Relaxed point defects in In2TeS2 (I41md)

Each is one defect in a periodic cell, named by the atoms that it adds and removes. Nearby atoms may have rearranged, and its site needn't be the most stable one. Unless it was free, the lattice is the bulk crystal's, which may come from another functional.

One S vacancy (In20S19Te10, charge +2), loosely relaxed in r2SCAN+rVV10:
49
Lattice="0 0 -10.926 11.2949 3.765 -5.463 3.765 -11.2949 -5.463" pbc="T T T"
In 12.934 -2.793 -18.849
Te 11.328 -7.632 -18.288
S 9.401 -3.891 -16.561
S 13.103 -3.797 -16.617
In 11.285 -5.608 -16.476
In 11.422 2.086 -16.29
In 11.17 -2.206 -16.053
Te 7.348 -7.55 -15.434
S 11.29 -5.889 -13.998
S 3.744 -5.399 -13.904
In 5.632 0.055 -13.885
S 11.343 1.84 -13.847
In 9.479 -7.637 -13.735
S 11.248 -1.883 -13.658
In 12.807 -7.895 -13.616
In 9.575 0.04 -13.636
In 5.968 -6.36 -13.411
Te 7.807 -4.043 -12.62
S 5.607 -0.097 -11.399
S 9.462 -7.792 -11.251
S 13.272 -7.565 -11.196
S 5.753 -7.415 -11.178
S 9.259 -0.092 -11.193
S 1.87 0.122 -11.185
In 7.421 -9.331 -11.095
In 7.399 -1.806 -10.979
In 7.42 1.633 -11.014
In 7.83 -6.021 -10.636
Te 3.707 -3.931 -10.018
Te 11.277 -3.593 -9.907
Te 3.771 -10.843 -9.53
S 7.554 -9.514 -8.613
S 7.358 -2.003 -8.517
S 7.319 1.686 -8.532
S 7.669 -5.693 -8.247
In 5.785 -3.983 -8.234
In 1.713 -3.816 -8.133
In 9.201 -3.669 -8.098
Te 3.712 -7.197 -7.492
Te 3.668 -0.04 -7.452
Te 11.237 -0.169 -7.04
In 3.733 -9.726 -6.593
S 5.635 -3.779 -5.776
S 1.916 -3.674 -5.682
In 3.834 -2.018 -5.602
In 3.732 -5.415 -5.455
Te 7.703 -0.002 -4.703
S 4.007 -1.922 -3.122
In 2.31 -0.214 -2.681

One S vacancy (In20S19Te10, charge -2), relaxed in r2SCAN+rVV10:
49
Lattice="0 0 -10.926 11.2949 3.765 -5.463 3.765 -11.2949 -5.463" pbc="T T T"
In 13.284 -4.28 -19.471
Te 11.557 -7.483 -18.185
S 13.105 -3.832 -16.916
S 9.438 -3.719 -16.675
In 11.388 -2.066 -16.534
In 11.263 -5.457 -16.368
In 11.318 2.072 -16.378
In 3.794 -9.472 -15.765
Te 7.878 -7.269 -15.613
In 5.544 -7.963 -14.057
S 3.733 -6.008 -13.957
S 11.304 -1.86 -14.028
S 11.407 -5.573 -13.89
S 11.275 1.819 -13.9
In 9.566 -0.051 -13.677
In 9.675 -7.419 -13.627
In 13.121 -7.394 -13.562
In 5.488 0.007 -13.644
Te 7.306 -3.674 -12.73
S 5.712 -7.613 -11.475
S 9.369 -7.453 -11.171
S 9.345 0.03 -11.21
S 5.689 0.068 -11.179
S 13.273 -7.515 -11.113
S 1.863 0.003 -11.065
In 7.421 -5.813 -11.03
In 7.536 -9.215 -10.927
In 7.529 -1.687 -10.865
In 7.513 1.801 -10.896
Te 11.017 -3.4 -10.104
Te 3.716 -3.764 -10.046
S 7.439 -5.602 -8.542
S 7.577 -9.403 -8.449
S 7.383 -1.887 -8.407
S 7.639 2.021 -8.429
In 1.71 -3.794 -8.195
In 5.718 -3.785 -8.194
In 9.156 -3.736 -8.212
Te 11.313 0.066 -7.302
Te 3.829 -0.049 -7.185
Te 3.8 -7.719 -7.124
S 1.898 -3.825 -5.732
S 5.546 -3.826 -5.728
In 3.724 -5.609 -5.421
In 3.719 -2.107 -5.38
Te 7.51 -0.031 -4.558
Te 0.082 0.014 -4.476
S 3.732 -1.811 -2.926
In 2.049 0.113 -2.58

One S vacancy (In20S19Te10, charge +1, atomic moments summing to 0.6 μB), loosely relaxed in r2SCAN+rVV10:
49
Lattice="0 0 -10.926 11.2949 3.765 -5.463 3.765 -11.2949 -5.463" pbc="T T T"
In 12.702 -2.727 -19.009
Te 11.339 -7.673 -18.227
S 13.134 -3.811 -16.722
S 9.45 -3.848 -16.603
In 11.341 -5.565 -16.494
In 11.247 2.184 -16.248
In 11.278 -2.179 -16.125
Te 7.377 -7.641 -15.444
S 11.267 -5.875 -14.013
S 3.708 -5.581 -13.991
In 5.624 0.047 -13.82
S 11.286 1.922 -13.765
In 9.497 -7.649 -13.736
S 11.301 -1.831 -13.72
In 9.597 0.049 -13.632
In 12.815 -7.832 -13.541
In 5.901 -6.477 -13.465
Te 7.713 -4.052 -12.684
S 5.666 -0.103 -11.332
S 9.422 -7.774 -11.244
S 5.719 -7.437 -11.187
S 9.317 -0.137 -11.182
S 13.195 -7.304 -11.147
S 1.808 0.206 -11.122
In 7.395 -9.328 -11.045
In 7.454 -1.839 -10.993
In 7.505 1.608 -10.935
In 7.783 -5.994 -10.675
Te 11.291 -4.174 -9.962
Te 3.728 -3.732 -10.022
Te 3.784 -10.956 -9.529
S 7.528 -9.547 -8.564
S 7.505 -2.007 -8.533
S 7.384 1.692 -8.454
S 7.584 -5.686 -8.281
In 5.804 -3.869 -8.232
In 9.272 -3.769 -8.153
In 1.705 -3.697 -8.163
Te 3.726 -7.143 -7.619
Te 3.669 -0.053 -7.388
Te 11.415 -0.129 -7.063
In 3.744 -9.621 -6.602
S 5.628 -3.749 -5.763
S 1.906 -3.691 -5.692
In 3.74 -5.428 -5.506
In 3.801 -2.029 -5.525
Te 7.686 -0.014 -4.66
S 3.993 -1.944 -3.043
In 2.283 -0.257 -2.576

One S vacancy (In20S19Te10, charge -1, atomic moments summing to 0.6 μB), relaxed in r2SCAN+rVV10:
49
Lattice="0 0 -10.926 11.2949 3.765 -5.463 3.765 -11.2949 -5.463" pbc="T T T"
In 13.36 -4.098 -19.412
Te 11.444 -7.549 -18.186
S 13.175 -3.833 -16.887
S 9.502 -3.756 -16.737
In 11.401 -2.061 -16.533
In 11.337 -5.482 -16.4
In 11.303 2.114 -16.34
In 3.782 -9.442 -15.83
Te 7.7 -7.329 -15.588
In 5.464 -7.826 -13.956
S 3.745 -5.874 -13.966
S 11.348 -1.86 -14.042
S 11.33 -5.59 -13.922
S 11.262 1.834 -13.872
In 9.613 -7.457 -13.682
In 9.583 -0.069 -13.694
In 5.487 0.022 -13.635
In 13.063 -7.382 -13.515
Te 7.341 -3.73 -12.763
S 5.642 -7.67 -11.417
S 9.312 -7.475 -11.222
S 9.382 -0.065 -11.22
S 5.712 0.072 -11.169
S 13.246 -7.461 -11.055
In 7.362 -5.845 -11.028
S 1.844 0.07 -11.027
In 7.53 -9.26 -10.938
In 7.49 -1.726 -10.913
In 7.614 1.732 -10.877
Te 11.138 -3.642 -10.158
Te 3.746 -3.692 -10.035
S 7.569 -9.395 -8.458
S 7.428 -5.622 -8.546
S 7.495 -1.92 -8.449
S 7.61 2.009 -8.416
In 9.205 -3.809 -8.274
In 1.724 -3.754 -8.203
In 5.758 -3.747 -8.187
Te 11.347 0.103 -7.273
Te 3.817 -0.07 -7.211
Te 3.785 -7.679 -7.142
S 1.905 -3.811 -5.736
S 5.576 -3.782 -5.721
In 3.755 -5.548 -5.469
In 3.718 -2.088 -5.36
Te 7.51 -0.057 -4.552
Te 0.035 0.01 -4.418
S 3.716 -1.791 -2.903
In 2.041 0.132 -2.56

One S vacancy (In20S19Te10, charge -3, atomic moments summing to 0.6 μB), loosely relaxed in r2SCAN+rVV10:
49
Lattice="0 0 -10.926 11.2949 3.765 -5.463 3.765 -11.2949 -5.463" pbc="T T T"
In 13.258 -4.425 -19.332
Te 11.861 -7.139 -18.332
S 13.149 -3.748 -16.777
S 9.448 -3.628 -16.677
In 11.422 -2.022 -16.527
In 11.294 2.099 -16.374
In 11.239 -5.4 -16.325
Te 7.987 -7.223 -15.671
In 5.596 -8.055 -14.059
S 11.27 -1.85 -14.017
S 3.738 -6.075 -13.939
S 11.276 1.809 -13.906
S 11.421 -5.614 -13.847
In 9.532 -0.043 -13.651
In 9.695 -7.481 -13.619
In 13.075 -7.514 -13.634
In 5.463 -0.069 -13.614
Te 7.431 -3.691 -12.708
S 5.722 -7.58 -11.395
S 13.219 -7.552 -11.176
S 9.373 -7.49 -11.164
S 5.549 -0.087 -11.162
S 9.243 0.083 -11.223
S 1.823 0.039 -11.092
In 7.272 1.936 -11.057
In 7.451 -5.823 -11.009
In 7.514 -9.215 -10.902
In 7.485 -1.654 -10.859
Te 11.141 -3.348 -10.053
Te 3.734 -3.763 -10
S 7.517 -5.6 -8.517
S 7.594 1.946 -8.472
S 7.576 -9.453 -8.437
S 7.401 -1.919 -8.402
In 1.699 -3.822 -8.183
In 5.756 -3.833 -8.161
In 9.22 -3.721 -8.221
Te 11.337 0.1 -7.304
Te 3.824 -7.625 -7.204
Te 3.767 -0.032 -7.192
S 1.903 -3.825 -5.726
S 5.555 -3.827 -5.701
In 3.722 -5.624 -5.377
In 3.723 -2.113 -5.411
In 3.704 -9.435 -4.952
Te 0.076 -0.006 -4.513
Te 7.477 -0.044 -4.538
S 3.697 -1.863 -2.958
In 2.025 0.073 -2.606

One Te vacancy (In20S20Te9, charge -2), relaxed in r2SCAN+rVV10:
49
Lattice="0 0 -10.926 11.2949 3.765 -5.463 3.765 -11.2949 -5.463" pbc="T T T"
In 13.361 -3.847 -19.119
Te 11.168 -7.523 -18.121
S 13.139 -3.818 -16.652
S 9.453 -3.736 -16.661
In 11.309 2.131 -16.487
In 11.322 -2.059 -16.367
In 11.257 -5.507 -16.281
Te 7.609 -7.503 -15.431
In 13.329 -7.6 -14.093
S 3.788 -9.419 -13.99
S 11.278 1.878 -13.986
S 3.775 -5.747 -13.913
S 11.274 -5.612 -13.864
S 11.288 -1.795 -13.907
In 5.526 -7.605 -13.69
In 9.54 0.064 -13.678
In 9.701 -7.502 -13.6
In 5.353 -0.037 -13.595
Te 7.552 -3.76 -12.688
S 1.836 0.025 -11.401
S 13.192 -7.561 -11.341
S 5.744 -7.596 -11.217
S 9.33 0.068 -11.204
S 9.43 -7.472 -11.138
S 5.641 -0.054 -11.135
In 7.539 -5.836 -10.914
In 7.531 -1.689 -10.909
In 7.664 -9.26 -10.818
In 7.41 1.734 -10.826
Te 11.306 -3.797 -10.005
Te 3.759 -3.737 -10.007
S 7.616 -9.384 -8.395
S 7.51 -5.611 -8.447
S 7.55 -1.929 -8.445
S 7.443 1.85 -8.398
In 5.801 -3.758 -8.19
In 9.258 -3.783 -8.192
In 1.704 -3.695 -8.195
Te 3.665 -7.49 -7.262
Te 11.388 -0.038 -7.257
Te 3.952 0.002 -7.193
S 5.605 -3.798 -5.736
S 1.923 -3.705 -5.728
In 3.733 -9.665 -5.569
In 3.733 -5.469 -5.445
In 3.803 -2.014 -5.354
Te 7.458 -0.04 -4.491
In 1.725 0.043 -3.242
S 3.802 -1.941 -2.932

One Te vacancy (In20S20Te9, charge -1, atomic moments summing to 0.6 μB), relaxed in r2SCAN+rVV10:
49
Lattice="0 0 -10.926 11.2949 3.765 -5.463 3.765 -11.2949 -5.463" pbc="T T T"
In 13.387 -3.802 -19.13
Te 11.154 -7.519 -18.18
S 13.155 -3.806 -16.669
S 9.464 -3.745 -16.655
In 11.335 -2.061 -16.388
In 11.32 2.095 -16.412
In 11.275 -5.501 -16.342
Te 7.71 -7.5 -15.404
S 3.828 -9.382 -13.944
In 13.413 -7.575 -13.919
S 3.805 -5.711 -13.936
S 11.476 -5.684 -13.913
S 11.252 -1.828 -13.929
S 11.228 1.841 -13.943
In 5.569 -7.547 -13.717
In 9.488 0.006 -13.712
In 9.803 -7.518 -13.576
In 5.263 -0.02 -13.57
Te 7.552 -3.756 -12.705
S 13.217 -7.564 -11.306
S 1.838 0.029 -11.314
S 5.754 -7.559 -11.248
S 9.315 0.039 -11.24
S 9.449 -7.499 -11.124
S 5.62 -0.024 -11.118
In 7.632 -9.254 -10.888
In 7.565 -5.824 -10.922
In 7.505 -1.695 -10.913
In 7.436 1.734 -10.897
Te 3.739 -3.768 -10.005
Te 11.318 -3.785 -10.003
S 7.398 -9.446 -8.457
S 7.519 -5.611 -8.455
S 7.536 -1.931 -8.45
S 7.661 1.903 -8.463
In 5.796 -3.766 -8.197
In 9.26 -3.778 -8.196
In 1.671 -3.737 -8.203
Te 11.42 -0.012 -7.25
Te 3.648 -7.517 -7.25
Te 3.956 -0.001 -7.243
S 5.602 -3.795 -5.73
S 1.903 -3.717 -5.744
In 3.737 -9.628 -5.489
In 3.719 -5.467 -5.465
In 3.797 -2.031 -5.42
Te 7.351 -0.056 -4.48
S 3.592 -1.852 -2.989
In 1.641 0.031 -3.005

One In vacancy (In19S20Te10, charge -3), relaxed in r2SCAN+rVV10:
49
Lattice="0 0 -10.926 11.2949 3.765 -5.463 3.765 -11.2949 -5.463" pbc="T T T"
In 13.384 -4.071 -19.223
Te 11.331 -7.506 -18.164
S 9.442 -3.765 -16.69
S 13.09 -3.712 -16.734
In 11.265 -1.978 -16.466
In 11.314 -5.444 -16.354
In 11.295 2.436 -16.193
Te 7.55 -7.623 -15.485
S 11.21 -1.922 -13.973
S 3.735 -9.606 -13.917
S 3.761 -5.873 -13.888
S 11.281 -5.716 -13.914
In 5.405 -7.864 -13.763
S 11.427 1.741 -13.819
In 9.6 -7.596 -13.69
In 5.486 -0.009 -13.7
In 9.641 0.047 -13.69
In 13.07 -7.535 -13.46
Te 7.568 -3.723 -12.759
S 5.7 -7.513 -11.273
S 9.375 -7.548 -11.228
S 5.727 0.037 -11.238
S 9.385 -0.05 -11.211
S 13.08 -7.481 -11.081
S 1.984 0.026 -11.132
In 7.546 -5.821 -11.018
In 7.494 -9.242 -10.893
In 7.506 -1.733 -10.875
In 7.604 1.716 -10.921
Te 11.259 -3.796 -10.024
Te 3.782 -3.175 -9.956
Te 11.279 3.744 -9.913
S 7.509 -9.478 -8.452
S 7.628 -5.704 -8.539
S 7.368 -2.075 -8.474
S 7.563 1.89 -8.472
In 5.544 -4.336 -8.185
In 1.865 -4.107 -8.195
In 9.189 -3.721 -8.229
Te 3.737 -6.755 -7.654
Te 3.808 0.083 -7.315
Te 11.193 0.222 -7.101
S 1.901 -3.663 -5.704
S 5.638 -3.706 -5.737
In 3.788 -2.003 -5.563
In 3.741 -5.379 -5.332
Te 7.559 0.053 -4.553
S 3.803 -1.849 -3.082
In 2.006 -0.065 -2.584

One In vacancy (In19S20Te10, charge -2, atomic moments summing to 0.6 μB), relaxed in r2SCAN+rVV10:
49
Lattice="0 0 -10.926 11.2949 3.765 -5.463 3.765 -11.2949 -5.463" pbc="T T T"
In 13.398 -4.122 -19.269
Te 11.341 -7.539 -18.152
S 13.089 -3.732 -16.78
S 9.435 -3.768 -16.7
In 11.268 -2.004 -16.472
In 11.302 -5.462 -16.365
In 11.225 2.342 -16.169
Te 7.59 -7.645 -15.473
S 3.772 -5.919 -14.013
S 11.195 -1.907 -13.977
S 3.78 -9.642 -13.924
S 11.281 -5.734 -13.917
In 5.434 -7.88 -13.767
S 11.315 1.765 -13.766
In 5.495 0.026 -13.671
In 9.568 0.007 -13.678
In 9.611 -7.631 -13.643
In 13.075 -7.527 -13.472
Te 7.528 -3.733 -12.801
S 5.678 -7.474 -11.277
S 9.36 -7.567 -11.181
S 9.383 -0.066 -11.195
S 5.731 0.021 -11.207
S 13.23 -7.336 -11.098
In 7.555 -5.808 -11.033
S 2.169 -0.385 -10.976
In 7.52 -1.75 -10.922
In 7.609 1.708 -10.878
In 7.432 -9.217 -10.823
Te 3.622 -3.192 -10.065
Te 11.251 -3.806 -10.046
S 7.574 -5.65 -8.559
S 7.376 -2.038 -8.495
S 7.453 -9.506 -8.375
S 7.601 1.873 -8.425
In 5.631 -4.055 -8.236
In 9.204 -3.74 -8.238
In 1.737 -3.979 -8.15
Te 3.752 -6.511 -7.923
Te 3.793 0.119 -7.264
Te 11.127 0.202 -7.103
S 5.641 -3.643 -5.767
S 1.9 -3.64 -5.679
In 3.776 -1.967 -5.519
In 3.773 -5.36 -5.449
Te 7.525 0.095 -4.568
Te 0.073 -0.049 -4.367
S 3.879 -1.894 -3.047
In 2.064 -0.194 -2.48

One interstitial S atom (In20S21Te10, charge -2), loosely relaxed in r2SCAN+rVV10:
51
Lattice="0 0 -10.926 11.2949 3.765 -5.463 3.765 -11.2949 -5.463" pbc="T T T"
In 13.327 -3.903 -19.12
Te 11.307 -7.438 -18.152
S 9.445 -3.71 -16.679
S 13.138 -3.72 -16.666
In 11.281 -2.007 -16.475
In 11.33 2.049 -16.357
In 11.272 -5.449 -16.261
Te 7.499 -7.46 -15.478
S 7.519 -1.82 -14.552
S 3.84 -9.413 -13.962
S 11.254 -1.845 -14.015
S 3.688 -5.74 -13.923
In 5.762 -0.124 -13.889
In 9.321 -0.131 -13.853
S 11.316 1.787 -13.931
S 11.312 -5.622 -13.768
In 9.562 -7.458 -13.678
In 13.013 -7.508 -13.709
In 5.493 -7.499 -13.61
Te 7.476 -3.915 -12.688
S 13.331 -7.451 -11.258
S 9.352 -0.059 -11.308
S 5.7 -0.027 -11.338
S 5.607 -7.7 -11.161
S 9.28 -7.609 -11.247
S 1.93 -0.04 -11.216
In 7.501 -9.359 -10.967
In 7.503 -1.769 -11.01
In 7.536 1.676 -11.028
In 7.419 -5.887 -10.755
Te 11.28 -3.965 -10.011
Te 3.781 -3.918 -10.008
S 7.566 -9.568 -8.526
S 7.531 -2.089 -8.535
S 7.505 1.973 -8.544
S 7.512 -5.831 -8.229
In 9.222 -3.966 -8.198
In 5.83 -3.933 -8.199
In 1.678 -3.812 -8.241
Te 3.839 -7.521 -7.297
Te 3.73 -0.078 -7.349
Te 11.349 0.063 -7.32
S 1.893 -3.826 -5.766
S 5.577 -3.816 -5.744
In 3.918 -9.568 -5.505
In 3.738 -5.512 -5.453
In 3.739 -2.093 -5.515
Te 0.024 -0.066 -4.566
Te 7.595 1.6 -4.232
S 3.81 -1.884 -3.074
In 2.111 -0.074 -2.766

One interstitial S atom (In20S21Te10, charge -1, atomic moments summing to 0.7 μB), loosely relaxed in r2SCAN+rVV10:
51
Lattice="0 0 -10.926 11.2949 3.765 -5.463 3.765 -11.2949 -5.463" pbc="T T T"
In 13.319 -3.854 -19.14
Te 11.247 -7.483 -18.183
S 9.435 -3.76 -16.673
S 13.13 -3.755 -16.677
In 11.272 -2.041 -16.444
In 11.321 2.022 -16.379
In 11.279 -5.473 -16.342
Te 7.514 -7.502 -15.475
S 7.53 -1.703 -14.511
S 11.252 -1.86 -13.987
S 3.797 -9.413 -13.945
S 3.721 -5.734 -13.927
S 11.321 -5.688 -13.87
S 11.297 1.786 -13.939
In 5.655 -0.11 -13.79
In 9.404 -0.069 -13.783
In 13.027 -7.566 -13.712
In 9.573 -7.516 -13.67
In 5.485 -7.534 -13.634
Te 7.685 -3.891 -12.648
S 13.292 -7.501 -11.251
S 5.696 -0.053 -11.276
S 9.363 0.001 -11.271
S 5.652 -7.643 -11.176
S 9.345 -7.606 -11.209
S 1.894 -0.046 -11.214
In 7.554 -1.742 -10.968
In 7.505 1.69 -10.994
In 7.522 -9.345 -10.934
In 7.483 -5.91 -10.809
Te 3.76 -3.858 -10.032
Te 11.274 -3.91 -10.031
Te 11.314 3.689 -10.05
S 7.539 -9.54 -8.485
S 7.536 -2.013 -8.495
S 7.509 1.918 -8.516
S 7.497 -5.734 -8.328
In 9.227 -3.885 -8.207
In 1.682 -3.824 -8.237
In 5.806 -3.841 -8.221
Te 3.839 -7.541 -7.285
Te 3.707 -0.051 -7.323
Te 11.338 0.012 -7.311
S 1.905 -3.828 -5.768
S 5.587 -3.791 -5.761
In 3.865 -9.587 -5.485
In 3.763 -5.512 -5.462
In 3.733 -2.085 -5.507
Te 7.529 1.334 -4.441
S 3.783 -1.874 -3.059
In 2.073 -0.055 -2.761

One interstitial Te atom (In20S20Te11, charge -2), loosely relaxed in r2SCAN+rVV10:
51
Lattice="0 0 -10.926 11.2949 3.765 -5.463 3.765 -11.2949 -5.463" pbc="T T T"
In 13.303 -3.927 -19.088
Te 11.286 -7.405 -18.111
S 9.515 -3.713 -16.719
S 13.179 -3.696 -16.637
In 11.325 -1.986 -16.456
In 11.309 2.069 -16.361
In 11.323 -5.443 -16.178
Te 7.49 -7.386 -15.501
Te 7.443 -1.823 -15.018
S 3.843 -9.4 -13.974
S 3.625 -5.741 -13.951
S 11.284 -1.801 -14
S 11.302 1.835 -13.93
In 5.644 -0.034 -13.841
In 9.344 -0.038 -13.847
In 12.957 -7.467 -13.688
In 9.532 -7.395 -13.678
S 11.278 -5.558 -13.671
In 5.469 -7.455 -13.65
Te 7.438 -3.955 -12.671
S 9.311 -0.067 -11.302
S 5.659 -0.016 -11.295
S 5.587 -7.696 -11.198
S 9.252 -7.617 -11.245
S 13.288 -7.455 -11.242
S 1.881 -0.002 -11.237
In 7.465 -9.372 -11.008
In 7.459 -1.771 -11.016
In 7.509 1.688 -11.017
In 7.408 -5.913 -10.732
Te 11.293 -3.968 -10.026
Te 3.76 -3.845 -10.02
Te 11.227 3.74 -10.049
S 7.469 -9.567 -8.557
S 7.524 -2.098 -8.54
S 7.457 2.013 -8.537
S 7.495 -5.822 -8.221
In 9.231 -3.97 -8.225
In 5.804 -3.929 -8.206
In 1.681 -3.749 -8.226
Te 3.719 -7.544 -7.346
Te 3.769 -0.147 -7.317
Te 11.31 0.076 -7.311
S 5.483 -3.937 -5.758
S 1.817 -3.793 -5.75
In 3.853 -9.551 -5.519
In 3.581 -5.564 -5.49
In 3.733 -2.136 -5.438
Te 7.549 1.762 -4.081
S 3.694 -1.906 -3.004
In 2.01 -0.091 -2.792

One interstitial Te atom (In20S20Te11, charge -1, atomic moments summing to 0.6 μB), relaxed in r2SCAN+rVV10:
51
Lattice="0 0 -10.926 11.2949 3.765 -5.463 3.765 -11.2949 -5.463" pbc="T T T"
In 13.303 -3.885 -19.102
Te 11.189 -7.444 -18.113
S 9.468 -3.762 -16.685
S 13.152 -3.712 -16.644
In 11.279 -2.01 -16.429
In 11.308 2.051 -16.368
In 11.321 -5.445 -16.255
Te 7.493 -7.43 -15.503
Te 7.481 -1.653 -15.125
S 3.807 -9.404 -13.957
S 11.286 -1.823 -13.972
S 3.659 -5.736 -13.949
S 11.321 1.826 -13.925
S 11.29 -5.627 -13.777
In 5.558 -0.073 -13.763
In 9.44 -0.003 -13.762
In 5.466 -7.493 -13.663
In 9.537 -7.455 -13.684
In 12.972 -7.528 -13.688
Te 7.528 -3.908 -12.671
S 5.658 -0.05 -11.255
S 9.323 -0.027 -11.256
S 5.614 -7.661 -11.202
S 9.284 -7.586 -11.231
S 13.273 -7.485 -11.237
S 1.866 -0.01 -11.235
In 7.49 -9.352 -10.976
In 7.5 -1.763 -10.976
In 7.479 1.685 -10.981
In 7.426 -5.906 -10.813
Te 3.766 -3.813 -10.05
Te 11.23 3.721 -10.062
Te 11.278 -3.949 -10.021
S 7.473 -9.552 -8.522
S 7.529 -2.037 -8.502
S 7.458 1.957 -8.504
S 7.475 -5.753 -8.33
In 5.789 -3.858 -8.216
In 9.221 -3.917 -8.215
In 1.708 -3.777 -8.242
Te 3.727 -7.557 -7.331
Te 3.756 -0.112 -7.301
Te 11.293 0.041 -7.296
S 5.497 -3.899 -5.765
S 1.839 -3.802 -5.766
In 3.83 -9.564 -5.5
In 3.618 -5.562 -5.487
In 3.719 -2.121 -5.443
Te 7.523 1.624 -4.136
S 3.681 -1.902 -2.997
In 1.992 -0.065 -2.787

One interstitial In atom (In21S20Te10, charge +3), relaxed in r2SCAN+rVV10:
51
Lattice="0 0 -10.926 11.2949 3.765 -5.463 3.765 -11.2949 -5.463" pbc="T T T"
In 13.356 -3.845 -19.133
Te 11.374 -7.392 -18.272
S 9.669 -3.721 -16.687
S 13.272 -3.727 -16.663
In 11.562 -1.916 -16.368
In 11.352 2.078 -16.423
In 11.566 -5.513 -16.317
Te 15.051 -7.52 -15.536
Te 7.553 -6.813 -15.422
Te 7.517 -0.646 -15.423
In 7.583 -3.723 -15.19
S 3.878 -9.351 -13.971
S 11.193 1.841 -13.959
S 3.67 -5.632 -13.907
S 11.423 -5.593 -13.872
S 11.387 -1.88 -13.91
In 13.062 -7.576 -13.661
In 5.439 -7.406 -13.677
In 9.665 -7.363 -13.684
In 5.41 -0.086 -13.656
In 9.63 -0.102 -13.682
Te 6.908 -3.744 -12.391
S 5.702 -7.613 -11.223
S 13.225 -7.553 -11.208
S 9.411 -7.548 -11.236
S 9.38 0.047 -11.224
S 1.863 0.078 -11.231
S 5.672 0.151 -11.214
In 7.573 -9.332 -11.062
In 7.566 1.848 -11.032
In 7.541 -5.974 -10.804
In 7.499 -1.51 -10.798
Te 11.322 -3.836 -10.043
Te 3.737 -3.677 -10.005
S 7.621 -9.457 -8.586
S 7.456 1.994 -8.558
S 7.526 -5.602 -8.372
S 7.547 -1.908 -8.371
In 9.27 -3.765 -8.264
In 1.707 -3.672 -8.178
In 5.802 -3.747 -8.229
Te 3.806 -0.086 -7.382
Te 3.732 -7.49 -7.313
Te 11.359 0.028 -7.314
S 5.444 -3.762 -5.729
S 1.827 -3.731 -5.712
In 3.742 -9.553 -5.51
In 3.521 -5.554 -5.433
In 3.565 -1.955 -5.416
S 3.657 -1.862 -2.964
In 2.01 0.108 -2.767

One interstitial In atom (In21S20Te10, charge +1), relaxed in r2SCAN+rVV10:
51
Lattice="0 0 -10.926 11.2949 3.765 -5.463 3.765 -11.2949 -5.463" pbc="T T T"
In 13.349 -3.808 -19.116
Te 11.337 -7.544 -18.189
S 9.579 -3.823 -16.747
S 13.2 -3.742 -16.637
In 11.37 -2.02 -16.432
In 11.401 2.055 -16.381
In 11.452 -5.547 -16.341
Te 7.552 -7.389 -15.463
In 7.499 -2.55 -15.317
S 11.126 -1.779 -13.979
S 3.824 -9.363 -13.933
S 3.724 -5.663 -13.92
S 11.356 -5.696 -13.875
S 11.443 1.913 -13.907
In 5.496 -7.465 -13.668
In 13.036 -7.594 -13.638
In 9.581 -7.496 -13.632
In 5.438 0.191 -13.65
In 9.602 0.237 -13.624
Te 7.7 -3.905 -12.516
S 9.361 -7.658 -11.167
S 5.636 -7.588 -11.2
S 13.29 -7.551 -11.185
S 1.918 0.02 -11.22
S 5.681 -0.012 -11.2
S 9.375 0.031 -11.171
In 7.452 -9.337 -10.99
In 7.55 -1.69 -10.92
In 7.506 1.733 -10.88
In 7.53 -5.992 -10.751
Te 3.708 -3.88 -10.093
Te 11.326 -3.855 -10.042
Te 11.282 3.638 -10.037
S 7.39 -9.402 -8.508
S 7.505 -1.99 -8.459
S 7.493 1.905 -8.423
S 7.507 -5.691 -8.312
In 5.772 -3.845 -8.32
In 9.242 -3.841 -8.286
In 1.708 -3.844 -8.216
Te 3.708 -0.041 -7.365
Te 3.748 -7.549 -7.296
Te 11.356 0.03 -7.294
S 5.43 -3.812 -5.862
S 1.825 -3.807 -5.738
In 3.819 -9.574 -5.467
In 3.615 -2.04 -5.521
In 3.606 -5.568 -5.447
Te 7.526 0.766 -4.425
S 3.879 -1.791 -3.074
In 2.024 -0.049 -2.758

One interstitial In atom (In21S20Te10, charge +2, atomic moments summing to 0.7 μB), loosely relaxed in r2SCAN+rVV10:
51
Lattice="0 0 -10.926 11.2949 3.765 -5.463 3.765 -11.2949 -5.463" pbc="T T T"
In 13.39 -3.82 -19.042
Te 11.255 -7.383 -18.27
S 9.624 -3.692 -16.677
S 13.271 -3.744 -16.573
In 11.52 -1.946 -16.382
In 11.339 2.062 -16.442
In 11.466 -5.476 -16.334
Te 7.564 -7.005 -15.47
In 7.406 -3.705 -15.088
S 11.212 1.883 -13.979
S 3.892 -9.339 -13.938
S 11.373 -5.653 -13.883
S 3.695 -5.616 -13.93
S 11.341 -1.821 -13.926
In 13.038 -7.586 -13.68
In 5.473 -7.393 -13.71
In 9.615 -7.449 -13.656
In 5.417 -0.082 -13.711
In 9.588 -0.014 -13.687
Te 8.422 -3.721 -12.244
S 5.677 0.023 -11.253
S 9.41 -7.671 -11.2
S 13.203 -7.582 -11.218
S 5.712 -7.458 -11.239
S 1.841 0.068 -11.217
S 9.375 0.182 -11.226
In 7.466 -9.301 -11.015
In 7.465 1.846 -11.043
In 7.639 -5.939 -10.791
In 7.589 -1.523 -10.789
Te 3.76 -11.275 -10.065
Te 3.678 -3.685 -10.106
Te 11.358 -3.841 -9.931
S 7.457 1.954 -8.567
S 7.562 -9.472 -8.543
S 7.488 -5.602 -8.354
S 7.493 -1.903 -8.357
In 5.749 -3.755 -8.347
In 9.228 -3.756 -8.218
In 1.694 -3.662 -8.208
Te 3.62 -7.534 -7.292
Te 3.643 -0.045 -7.347
Te 11.391 0.016 -7.326
S 5.315 -3.789 -5.889
S 1.73 -3.739 -5.738
In 3.703 -9.573 -5.474
In 3.457 -5.546 -5.459
In 3.521 -1.999 -5.457
Te 7.511 -0.445 -4.553
S 3.671 -1.88 -3.003
In 1.999 0.055 -2.747
